Relaxed point defects in InCl (Cmcm)

Each is one defect in a periodic cell, named by the atoms that it adds and removes. Nearby atoms may have rearranged, and its site needn't be the most stable one. Unless it was free, the lattice is the bulk crystal's, which may come from another functional.

One interstitial H atom (Cl24HIn24, charge +1), loosely relaxed in r2SCAN+rVV10:
49
Lattice="0 -12.122 0 -6.2807 -6.061 8.867 -6.2807 -6.061 -8.867" pbc="T T T"
H -6.189 -18.039 -7.823
In -6.27 -16.32 -7.771
Cl -6.252 -13.855 -7.733
Cl -8.119 -16.208 -5.857
Cl -4.383 -16.185 -5.824
In -6.239 -7.323 -5.579
In -8.406 -13.309 -5.454
In -4.076 -13.327 -5.453
Cl -6.268 -10.231 -5.355
Cl -6.272 -14.001 -3.314
In -8.363 -10.77 -3.283
In -4.176 -10.787 -3.307
Cl -4.082 -8.026 -3.277
Cl -8.413 -20.131 -3.247
In -6.276 -16.85 -3.231
In -10.363 -19.343 -1.172
Cl -6.256 -10.164 -1.165
In -2.128 -7.243 -1.193
Cl -8.352 -16.233 -1.064
In -8.359 -13.403 -1.078
In -4.142 -13.389 -1.093
In -6.232 -7.343 -1.07
Cl -4.165 -4.095 -1.089
Cl -10.653 -22.197 -0.83
Cl -1.845 -10.107 -0.826
Cl -8.318 -20.082 1.099
In -6.259 -16.849 1.107
Cl -10.493 -14.109 1.12
Cl -6.251 -14.034 1.111
In -8.336 -10.797 1.124
In -4.214 -10.807 1.123
Cl -4.187 -7.972 1.11
In -2.091 -4.731 1.118
Cl -1.998 -1.967 1.087
In -10.436 -16.865 1.159
Cl -8.342 -16.236 3.305
In -8.344 -13.402 3.304
In -4.122 -13.4 3.292
In -6.243 -7.325 3.27
Cl -4.144 -4.105 3.3
Cl -6.261 -10.154 3.382
Cl -8.404 -20.134 5.496
In -6.238 -16.829 5.492
Cl -6.242 -13.987 5.503
In -8.36 -10.78 5.531
In -4.168 -10.792 5.533
Cl -4.077 -8.026 5.472
Cl -6.254 -10.251 7.565
In -6.238 -7.358 7.763

One interstitial H atom (Cl24HIn24, charge -1), relaxed in r2SCAN+rVV10:
49
Lattice="0 -12.122 0 -6.2807 -6.061 8.867 -6.2807 -6.061 -8.867" pbc="T T T"
Cl -6.187 -14.106 -7.784
In -6.135 -16.915 -7.648
Cl -8.358 -16.17 -5.695
In -8.351 -13.414 -5.684
Cl -6.416 -10.193 -5.611
In -6.489 -7.395 -5.615
In -4.276 -13.35 -5.488
Cl -4.178 -4.076 -5.323
In -8.385 -10.884 -3.365
Cl -4.583 -7.858 -3.432
In -6.377 -16.871 -3.305
Cl -6.388 -14.036 -3.317
In -3.862 -10.588 -3.312
Cl -8.381 -8.094 -3.26
In -2.112 -7.763 -1.582
Cl -4.304 -16.209 -1.221
In -4.225 -13.304 -1.152
In -10.354 -19.484 -1.067
In -8.375 -13.4 -1.095
In -6.4 -7.388 -1.064
Cl -6.364 -10.172 -1.046
Cl -10.365 -10.145 -1.028
Cl -8.389 -16.17 -0.941
Cl -2.101 -10.552 -0.536
Cl -2.066 -2.031 0.779
In -2.104 -4.897 0.902
In -10.618 -16.899 1.077
In -6.189 -16.904 1.052
In -8.382 -10.784 1.14
Cl -4.264 -8.013 1.096
Cl -10.479 -14.073 1.248
Cl -6.286 -14.074 1.239
In -4.35 -10.826 1.247
Cl -8.38 -20.124 1.297
Cl -8.398 -16.387 3.032
In -8.365 -13.482 3.237
In -3.949 -13.487 3.23
Cl -4.06 -4.177 3.229
In -6.206 -7.271 3.387
Cl -6.314 -10.136 3.567
Cl -5.873 -13.888 5.428
In -6.6 -16.624 5.497
In -4.097 -10.817 5.541
Cl -4.059 -7.985 5.499
Cl -8.388 -20.041 5.65
In -8.389 -10.798 5.595
H -8.354 -15.414 5.827
Cl -6.161 -10.15 7.602
In -6.204 -7.246 7.679

One interstitial H atom (Cl24HIn24, atomic moments summing to 0.7 μB), loosely relaxed in r2SCAN+rVV10:
49
Lattice="0 -12.122 0 -6.2807 -6.061 8.867 -6.2807 -6.061 -8.867" pbc="T T T"
In -6.245 -16.278 -7.772
H -6.254 -6.044 -7.8
Cl -6.251 -13.502 -7.67
Cl -8.283 -16.256 -5.7
In -6.222 -7.272 -5.732
Cl -4.21 -4.116 -5.689
Cl -6.256 -10.212 -5.575
In -8.429 -13.351 -5.483
In -4.071 -13.343 -5.476
Cl -6.246 -14.019 -3.428
Cl -8.384 -20.101 -3.306
In -6.265 -16.899 -3.305
In -8.314 -10.744 -3.339
In -4.173 -10.748 -3.316
Cl -4.098 -7.989 -3.304
In -10.362 -19.426 -1.17
Cl -8.287 -16.21 -1.158
Cl -6.251 -10.126 -1.155
In -2.108 -7.294 -1.18
Cl -4.229 -16.201 -1.148
In -8.323 -13.391 -1.133
In -4.168 -13.394 -1.121
In -6.233 -7.344 -1.097
Cl -10.477 -10.18 -0.99
Cl -2.015 -10.169 -0.971
In -10.405 -16.89 1.117
In -6.256 -16.844 1.116
Cl -10.349 -14.062 1.105
Cl -6.255 -14.059 1.108
Cl -2.146 -14.065 1.109
In -8.306 -10.803 1.116
In -4.206 -10.804 1.117
Cl -8.283 -8.001 1.099
Cl -4.222 -7.996 1.107
In -2.119 -4.769 1.112
In -8.315 -13.397 3.33
In -4.163 -13.39 3.328
In -6.254 -7.354 3.301
Cl -8.289 -16.205 3.384
Cl -6.261 -10.146 3.391
Cl -4.214 -4.082 3.389
Cl -8.397 -20.132 5.533
In -6.254 -16.912 5.548
Cl -4.109 -7.995 5.534
Cl -6.247 -14.029 5.614
In -8.38 -10.766 5.565
In -4.188 -10.769 5.579
Cl -6.258 -10.24 7.779
In -6.266 -7.302 7.92
